Relaxed surfaces of MnTa3Fe8 (P3m1)

Miller indices refer to the conventional cell with roughly a = 4.8 Å, c = 7.9 Å. A slab's termination, or an adsorbate's site, needn't be the most stable one. Unless it was free, the lattice is the bulk crystal's, which may come from another functional.

A (0001) slab (16 Fe, 2 Mn and 6 Ta atoms, net moment 42.4 μB), relaxed in r2SCAN with the first 8 atoms held:
24
Lattice="4.8289 0 0 -2.4144 4.1819 0 0 0 29.1271" pbc="T T F"
Ta 2.414 1.394 12.93
Fe 0 0 13.351
Mn 0 2.788 13.814
Fe 1.219 0.704 15.314
Fe 3.61 0.704 15.314
Fe 2.414 2.774 15.314
Ta 0 2.788 16.707
Fe 0 0 17.3
Fe 1.221 0.705 7.485
Fe 3.608 0.705 7.485
Fe 2.414 2.772 7.485
Ta 0 2.788 8.856
Fe 0 0 9.413
Ta 2.414 1.394 9.916
Fe 0 1.422 11.382
Fe -1.183 3.471 11.382
Fe 1.183 3.471 11.382
Ta 2.414 1.394 17.728
Fe 0 1.409 19.275
Fe -1.194 3.477 19.275
Fe 1.194 3.477 19.275
Ta 2.414 1.394 20.657
Fe 0 0 21.351
Mn 0 2.788 21.557

A (10-10) slab (24 Fe, 3 Mn and 9 Ta atoms, net moment 63.5 μB), relaxed in r2SCAN with the first 12 atoms held:
36
Lattice="4.8289 0 0 0 7.8636 0 0 0 26.0944" pbc="T T F"
Fe 0 5.899 11.632
Ta 2.414 4.423 11.661
Ta 2.414 7.447 11.661
Fe 1.219 1.967 12.351
Fe 3.61 1.967 12.351
Fe 0 0.004 13.055
Fe 0 3.952 13.055
Fe 1.232 5.899 13.766
Fe 3.597 5.899 13.766
Mn 2.414 0.466 14.449
Ta 2.414 3.36 14.449
Fe 0 1.967 14.462
Fe 2.414 5.93 7.324
Ta 0 4.463 7.639
Ta 0 7.349 7.706
Fe 1.16 1.96 8.118
Fe 3.669 1.96 8.118
Fe 2.414 0.016 8.84
Fe 2.414 3.955 8.79
Fe 1.195 5.903 9.608
Fe 3.634 5.903 9.608
Mn 0 0.476 10.291
Fe 2.414 1.977 10.253
Ta 0 3.369 10.267
Ta 0 4.422 15.809
Fe 2.414 5.876 15.838
Ta 0 7.435 15.826
Fe 1.203 1.956 16.516
Fe 3.626 1.956 16.516
Fe 2.414 7.856 17.226
Fe 2.414 3.945 17.319
Fe 1.155 5.907 17.996
Fe 3.674 5.907 17.996
Ta 0 3.364 18.434
Mn 0 0.536 18.489
Fe 2.414 1.971 18.707

A (10-11) slab (24 Fe, 3 Mn and 9 Ta atoms, net moment 63.8 μB), relaxed in r2SCAN with the first 14 atoms held:
36
Lattice="4.8289 0 0 2.4144 8.9065 0 0 0 25.373" pbc="T T F"
Ta 4.829 2.596 10.538
Mn 2.414 6.7 11.142
Fe 2.414 3.913 11.206
Fe 2.414 1.526 11.548
Fe 4.829 8.018 11.859
Ta 4.829 5.266 11.958
Ta 4.829 0.348 12.501
Fe 1.182 2.911 13.091
Fe 3.647 2.911 13.091
Fe 2.414 4.983 13.387
Fe 3.633 7.046 13.687
Fe 6.024 7.046 13.687
Ta 2.414 0.632 14.231
Mn 4.829 4.737 14.835
Fe 4.829 5.98 7.546
Mn 4.829 8.633 7.643
Fe 4.829 3.433 7.775
Fe 4.829 1.065 8.112
Ta 2.414 7.193 8.431
Ta 2.414 2.369 8.868
Fe 3.6 4.834 9.341
Fe 6.058 4.834 9.341
Fe 4.829 6.917 9.721
Fe 1.192 0.109 9.995
Fe 3.636 0.109 9.995
Fe 4.829 1.995 14.927
Fe 2.414 8.486 15.204
Fe 2.414 6.024 15.553
Ta 2.414 3.288 15.686
Ta 4.829 7.334 16.168
Fe 1.234 0.915 16.755
Fe 3.595 0.915 16.755
Fe 4.829 3.06 17.127
Fe 3.653 5.172 17.378
Fe 6.005 5.172 17.378
Ta 2.414 7.559 17.608

A (01-11) slab (24 Fe, 3 Mn and 9 Ta atoms, net moment 64.6 μB), relaxed in r2SCAN with the first 12 atoms held:
36
Lattice="4.8289 0 0 -2.4144 8.9065 0 0 0 25.3499" pbc="T T F"
Mn 0 3.03 11.142
Fe 1.182 0.563 11.681
Fe 3.647 0.563 11.681
Fe 0 7.417 11.967
Fe -1.219 5.333 12.278
Fe 1.219 5.333 12.278
Ta 2.414 2.905 12.788
Fe 0 1.525 13.489
Ta 2.414 7.548 13.476
Fe 0 3.931 13.821
Fe 0 6.324 14.142
Ta 2.414 0.235 14.208
Mn 2.414 1.063 7.671
Fe -1.223 7.562 8.054
Fe 1.223 7.562 8.054
Fe 2.414 5.463 8.18
Fe 1.196 3.327 8.594
Fe 3.633 3.327 8.594
Ta 0 0.942 9.227
Ta 0 5.55 9.701
Fe 0 8.453 9.821
Fe 2.414 1.992 10.169
Fe 2.414 4.385 10.424
Ta 2.414 7.138 10.51
Mn 2.414 4.996 14.821
Fe 1.237 2.528 15.352
Fe 3.592 2.528 15.352
Fe 0 0.44 15.643
Fe -1.197 7.269 16.045
Fe 1.197 7.269 16.045
Ta 0 4.834 16.392
Ta 2.414 0.634 17.025
Fe 2.414 3.471 17.22
Fe 2.414 5.857 17.559
Ta 0 2.193 17.662
Fe 2.414 8.502 17.919

A (11-20) slab (40 Fe, 5 Mn and 15 Ta atoms, net moment 105.8 μB), relaxed in r2SCAN with the first 24 atoms held:
60
Lattice="7.8636 0 0 0 8.3639 0 0 0 25.7901" pbc="T T F"
Fe 5.899 0.711 11.047
Fe 1.967 3.478 11.083
Fe 5.899 4.893 11.097
Fe 1.967 7.66 11.06
Fe 0.004 0 12.279
Fe 3.952 0 12.279
Fe 1.967 1.408 12.279
Ta 4.423 2.788 12.279
Ta 7.447 2.788 12.279
Mn 0.466 5.576 12.279
Ta 3.36 5.576 12.279
Fe 5.899 6.941 12.279
Fe 5.899 0.711 13.511
Fe 1.967 3.478 13.474
Fe 5.899 4.893 13.461
Fe 1.967 7.66 13.498
Mn 0.466 1.394 14.693
Ta 3.36 1.394 14.693
Fe 5.899 2.759 14.693
Fe 0.004 4.182 14.693
Fe 3.952 4.182 14.693
Fe 1.967 5.59 14.693
Ta 4.423 6.97 14.693
Ta 7.447 6.97 14.693
Fe 3.97 0.002 7.418
Fe 0.014 0.012 7.457
Fe 2.024 1.458 7.477
Fe 5.891 6.886 7.456
Ta 4.426 2.764 7.639
Mn 0.478 5.583 7.606
Ta 7.449 2.783 7.731
Ta 3.41 5.628 7.655
Fe 1.98 3.516 8.547
Fe 5.898 4.837 8.525
Fe 5.93 0.721 8.617
Fe 1.971 7.665 8.62
Mn 0.477 1.39 9.905
Ta 3.365 1.4 9.867
Fe 5.909 2.754 9.908
Fe 0.008 4.189 9.883
Fe 3.957 4.185 9.883
Fe 1.962 5.594 9.88
Ta 4.428 6.992 9.871
Ta 7.43 6.979 9.884
Fe 5.897 0.675 15.9
Fe 1.953 7.68 15.915
Fe 1.955 3.481 15.953
Fe 5.901 4.894 15.982
Ta 4.376 2.746 17.05
Ta 7.439 2.796 16.966
Mn 0.461 5.57 17.033
Ta 3.408 5.601 17.022
Fe 7.854 0.001 17.143
Fe 3.946 0.003 17.21
Fe 1.953 1.418 17.171
Fe 5.889 6.929 17.197
Fe 5.933 1.032 18.328
Fe 2.093 3.69 18.3
Fe 5.773 4.531 18.309
Fe 1.952 7.473 18.313

A (10-12) slab (32 Fe, 4 Mn and 12 Ta atoms, net moment 81.9 μB), relaxed in r2SCAN with the first 18 atoms held:
48
Lattice="4.8289 0 0 0 11.48 0 0 0 26.0468" pbc="T T F"
Ta 0 6.385 10.976
Fe 2.414 2.661 11.105
Fe 2.414 5.047 11.588
Fe 0 10.775 11.576
Fe 2.414 7.417 12.032
Ta 0 3.625 12.111
Fe 1.219 1.153 12.524
Fe 3.61 1.153 12.524
Mn 2.414 10.077 12.868
Ta 0 8.456 13.179
Fe 1.182 5.862 13.494
Fe 3.647 5.862 13.494
Ta 2.414 3.338 13.84
Fe 0 11.094 13.97
Fe 2.414 7.729 14.44
Fe 0 2 14.453
Fe 0 4.371 14.896
Ta 2.414 0.579 14.976
Fe 1.221 0.455 7.792
Fe 3.608 0.455 7.792
Ta 0 2.888 7.773
Fe 0 5.715 8.197
Ta 2.414 9.454 8.297
Fe 0 8.058 8.607
Fe 2.414 2.315 8.716
Fe 0 10.436 9.159
Ta 2.414 6.674 9.289
Fe 1.202 4.225 9.639
Fe 3.627 4.225 9.639
Mn 0 1.63 10.069
Ta 2.414 0.045 10.34
Fe 1.226 8.9 10.616
Fe 3.603 8.9 10.616
Fe 1.203 9.593 15.383
Fe 3.626 9.593 15.383
Mn 0 7.03 15.694
Ta 2.414 5.434 16.001
Fe 1.222 2.775 16.391
Fe 3.607 2.775 16.391
Ta 0 0.282 16.689
Fe 2.414 8.054 16.845
Fe 0 4.702 17.293
Fe 2.414 10.446 17.404
Ta 0 8.989 17.665
Fe 2.414 1.283 17.788
Fe 1.197 6.566 18.236
Fe 3.632 6.566 18.236
Mn 2.414 4.08 18.4

A (10-13) slab (40 Fe, 5 Mn and 15 Ta atoms, net moment 104.7 μB), relaxed in r2SCAN with the first 19 atoms held:
60
Lattice="4.8289 0 0 2.4144 14.8066 0 0 0 25.8027" pbc="T T F"
Ta 2.414 0.603 11.034
Fe 3.61 12.904 10.96
Fe 6.048 12.904 10.96
Fe 4.829 4.339 11.69
Fe 2.414 7.722 11.892
Fe 4.829 11.115 12.082
Ta 2.414 14.793 12.675
Fe 1.232 2.53 12.823
Fe 3.597 2.53 12.823
Ta 2.414 5.136 13.016
Mn 4.829 6.786 13.024
Fe 4.829 13.362 13.017
Fe 3.633 9.36 13.181
Fe 6.024 9.36 13.181
Ta 2.414 11.866 13.255
Fe 2.414 0.795 13.911
Fe 4.829 4.178 14.113
Fe 2.414 7.571 14.303
Ta 4.829 11.25 14.896
Fe 2.414 14.596 7.49
Fe 2.414 3.476 7.651
Ta 4.829 7.071 8.423
Fe 3.634 9.613 8.376
Fe 6.024 9.613 8.376
Fe 2.414 5.652 8.457
Fe 1.229 1.642 8.702
Fe 3.6 1.642 8.702
Mn 4.829 13.848 8.665
Ta 2.414 12.169 8.75
Ta 4.829 4.182 8.882
Fe 2.414 7.886 9.445
Fe 4.829 11.25 9.609
Fe 2.414 14.666 9.829
Ta 2.414 3.527 10.445
Fe 1.189 6.083 10.591
Fe 3.64 6.083 10.591
Fe 4.829 2.096 10.776
Ta 4.829 8.711 10.818
Mn 2.414 10.322 10.833
Fe 3.589 13.807 15.032
Fe 6.069 13.807 15.032
Ta 4.829 1.608 15.213
Mn 2.414 3.238 15.21
Fe 2.414 9.845 15.266
Fe 1.21 5.82 15.4
Fe 3.619 5.82 15.4
Ta 4.829 8.313 15.464
Fe 2.414 12.089 16.254
Fe 2.414 0.633 16.379
Fe 4.829 4.008 16.544
Ta 2.414 7.712 17.099
Ta 4.829 12.905 17.21
Fe 3.65 10.265 17.288
Fe 6.008 10.265 17.288
Mn 2.414 14.529 17.339
Ta 2.414 4.779 17.514
Fe 4.829 6.256 17.547
Fe 1.217 2.283 17.626
Fe 3.612 2.283 17.626
Fe 4.829 8.45 18.311

A (01-13) slab (40 Fe, 5 Mn and 15 Ta atoms, net moment 106 μB), relaxed in r2SCAN with the first 23 atoms held:
60
Lattice="4.8289 0 0 -2.4144 14.8066 0 0 0 25.4735" pbc="T T F"
Fe 0 9.014 10.967
Fe 2.414 5.643 11.151
Fe 0 2.237 11.36
Ta 0 13.404 11.892
Fe -1.232 10.823 12.1
Fe 1.232 10.823 12.1
Ta 2.414 8.255 12.233
Fe 0 0.002 12.276
Ta 0 6.509 12.394
Fe 1.195 3.991 12.46
Fe 3.633 3.991 12.46
Mn 2.414 1.429 12.624
Fe 2.414 12.558 13.188
Fe 0 9.186 13.372
Fe 2.414 5.78 13.581
Ta 0 2.141 14.113
Fe -1.182 14.366 14.321
Fe 1.182 14.366 14.321
Fe 2.414 3.545 14.497
Ta 0 11.798 14.454
Ta 2.414 10.052 14.615
Fe -1.219 7.535 14.681
Fe 1.219 7.535 14.681
Fe 1.212 3.744 7.651
Fe 3.617 3.744 7.651
Ta 0 6.384 7.75
Fe 2.414 7.858 7.76
Ta 2.414 1.193 7.962
Fe -1.239 11.7 7.99
Fe 1.239 11.7 7.99
Ta 2.414 14.201 8.126
Mn 0 9.137 8.332
Fe 2.414 5.502 8.698
Fe 0 2.046 8.776
Fe 0 13.516 8.999
Ta 2.414 9.881 9.747
Fe 1.197 7.292 9.87
Fe 3.631 7.292 9.87
Ta 0 4.643 10.031
Fe 0 11.293 10.012
Ta 2.414 2.941 10.181
Fe 1.222 0.439 10.261
Fe 3.607 0.439 10.261
Mn 2.414 12.704 10.439
Mn 0 4.966 14.823
Fe 2.414 1.306 15.44
Fe 2.414 12.717 15.656
Fe 0 9.378 15.811
Ta 2.414 5.622 16.263
Ta 0 0.611 16.606
Fe 1.191 3.095 16.56
Fe 3.637 3.095 16.56
Fe 0 7.066 16.75
Ta 0 13.608 16.695
Mn 2.414 8.495 16.941
Fe -1.221 11.089 16.967
Fe 1.221 11.089 16.967
Fe 0 4.903 17.578
Fe 2.414 1.102 17.868
Fe 2.414 13.225 17.999

A (11-22) slab (40 Fe, 5 Mn and 15 Ta atoms, net moment 107.1 μB), relaxed in r2SCAN with the first 22 atoms held:
60
Lattice="8.3639 0 0 0 9.2279 0 0 0 24.4588" pbc="T T F"
Fe 5.605 3.764 10.836
Fe 6.956 8.377 10.836
Ta 2.788 0.336 11.565
Ta 1.394 5.082 11.646
Fe 7.652 3.145 11.844
Fe 0 0.841 11.875
Fe 3.47 3.119 11.887
Fe 4.182 5.441 11.866
Fe 0.704 7.739 11.875
Fe 4.886 7.751 11.855
Ta 5.576 1.242 12.121
Mn 6.97 5.835 12.108
Fe 1.423 2.5 12.894
Fe 2.774 7.113 12.893
Ta 6.97 8.301 13.622
Ta 5.576 3.819 13.704
Fe 3.47 1.882 13.901
Fe 7.652 1.855 13.944
Fe 0 4.177 13.924
Fe 0.704 6.488 13.912
Fe 4.886 6.475 13.932
Fe 4.182 8.806 13.933
Fe 8.292 3.328 7.63
Fe 0.674 1.013 7.719
Fe 5.036 1.236 7.687
Ta 2.712 2.916 7.689
Fe 3.553 5.615 7.735
Fe 7.531 5.688 7.685
Fe 4.186 7.942 7.696
Ta 1.413 7.494 7.773
Ta 5.577 3.799 8.168
Mn 7.026 8.349 8.161
Fe 2.793 0.404 8.677
Fe 1.401 5.011 8.685
Ta 6.997 1.617 9.554
Ta 5.566 6.346 9.648
Fe 4.195 2.082 9.8
Fe 3.456 4.425 9.787
Fe 7.663 4.375 9.796
Fe 8.349 6.678 9.819
Fe 0.731 9.008 9.78
Fe 4.9 8.988 9.753
Ta 1.39 2.502 10.088
Mn 2.793 7.088 10.082
Mn 2.796 4.586 14.136
Ta 1.38 9.177 14.168
Fe 5.6 1.226 14.981
Fe 6.952 5.875 14.955
Ta 1.45 2.552 15.638
Ta 2.752 7.03 15.659
Fe 3.491 0.513 16.003
Fe 7.705 0.667 16.027
Fe 4.189 2.959 15.98
Fe 0.717 5.163 16.004
Fe 4.844 5.276 16.023
Fe 8.333 7.599 16.018
Mn 6.986 3.326 16.095
Ta 5.585 7.929 16.068
Fe 1.435 -0.001 16.943
Fe 2.764 4.602 16.975

A (20-21) slab (48 Fe, 6 Mn and 18 Ta atoms, net moment 126.9 μB), relaxed in r2SCAN with the first 26 atoms held:
72
Lattice="4.8289 0 0 2.4144 16.2737 0 0 0 26.5732" pbc="T T F"
Fe 2.414 2.745 11.04
Mn 2.414 15.292 11.492
Ta 4.829 11.157 11.835
Fe 2.414 0.464 11.89
Fe 3.633 8.606 11.87
Fe 6.024 8.606 11.87
Fe 2.414 6.529 12.046
Ta 4.829 1.814 12.235
Fe 1.182 4.444 12.228
Fe 3.647 4.444 12.228
Fe 2.414 12.592 12.186
Ta 4.829 14.08 12.612
Fe 2.414 10.345 13.061
Mn 4.829 6.617 13.512
Ta 2.414 2.483 13.855
Fe 2.414 8.064 13.911
Fe 3.633 16.206 13.891
Fe 6.024 16.206 13.891
Fe 2.414 14.128 14.067
Fe 4.829 3.918 14.207
Fe 3.647 12.043 14.249
Fe 6.011 12.043 14.249
Ta 4.829 9.414 14.256
Ta 2.414 5.406 14.632
Fe 4.829 1.67 15.082
Mn 4.829 14.217 15.533
Mn 2.414 0.17 7.614
Fe 4.829 1.631 7.821
Fe 3.594 9.708 7.815
Fe 6.064 9.708 7.815
Fe 4.829 7.515 8.018
Ta 2.414 12.229 7.973
Fe 4.829 13.729 8.054
Fe 1.179 5.388 8.198
Fe 3.65 5.388 8.198
Ta 2.414 2.911 8.368
Ta 2.414 15.144 8.69
Fe 4.829 11.446 8.928
Mn 2.414 7.683 9.446
Fe 1.185 1.01 9.847
Fe 3.644 1.01 9.847
Ta 4.829 3.544 9.84
Fe 4.829 9.125 9.829
Fe 4.829 15.202 10.022
Fe 2.414 5.027 10.162
Ta 2.414 10.492 10.234
Fe 3.603 13.117 10.207
Fe 6.055 13.117 10.207
Ta 4.829 6.476 10.605
Ta 2.414 10.09 15.849
Fe 1.214 7.52 15.896
Fe 3.615 7.52 15.896
Fe 2.414 15.657 15.934
Fe 4.829 5.467 16.071
Ta 2.414 0.764 16.254
Fe 1.241 3.364 16.251
Fe 3.588 3.364 16.251
Fe 4.829 11.517 16.27
Ta 2.414 13.018 16.667
Fe 4.829 9.202 17.186
Mn 2.414 5.544 17.453
Ta 4.829 1.414 17.886
Fe 3.66 15.185 17.895
Fe 5.998 15.185 17.895
Fe 4.829 6.916 18.046
Ta 2.414 8.333 18.124
Fe 4.829 13.076 18.161
Fe 2.414 2.891 18.309
Fe 3.589 10.914 18.284
Fe 6.069 10.914 18.284
Ta 4.829 4.276 18.39
Fe 2.414 0.686 19.09

A (01-12) slab (32 Fe, 4 Mn and 12 Ta atoms, net moment 84 μB), relaxed in r2SCAN with the first 18 atoms held:
48
Lattice="4.8289 0 0 0 11.48 0 0 0 26.1995" pbc="T T F"
Ta 2.414 9.411 11.071
Ta 0 11.154 11.251
Fe 1.182 2.22 11.618
Fe 3.647 2.22 11.618
Ta 2.414 4.793 11.913
Fe 0 8.466 12.096
Fe 2.414 0.368 12.549
Fe 0 6.096 12.561
Fe 0 3.711 13.02
Mn 2.414 7.429 13.179
Fe 1.195 9.975 13.514
Fe 3.633 9.975 13.514
Ta 0 0.977 13.936
Ta 2.414 2.721 14.116
Fe 1.232 5.267 14.483
Fe 3.597 5.267 14.483
Ta 0 7.839 14.777
Fe 2.414 0.033 14.96
Mn 2.414 1.415 7.655
Fe 1.167 3.923 7.778
Fe 3.662 3.923 7.778
Ta 0 6.352 8.376
Ta 2.414 8.135 8.559
Fe 1.215 10.71 8.725
Fe 3.614 10.71 8.725
Fe 2.414 5.499 9.118
Ta 0 1.814 9.174
Fe 0 8.825 9.51
Fe 2.414 3.128 9.68
Fe 2.414 0.68 10.153
Mn 0 4.414 10.358
Fe 1.221 6.942 10.673
Fe 3.608 6.942 10.673
Fe 2.414 9.119 15.422
Fe 0 3.4 15.454
Fe 2.414 6.739 15.93
Mn 0 10.459 15.997
Fe 1.22 1.54 16.444
Fe 3.609 1.54 16.444
Ta 2.414 4.012 16.685
Ta 0 5.822 16.915
Fe 1.19 8.294 17.359
Fe 3.638 8.294 17.359
Ta 2.414 10.825 17.526
Fe 0 3.345 17.863
Fe 0 0.703 18.304
Fe 2.414 6.068 18.279
Fe 0 9.905 18.663
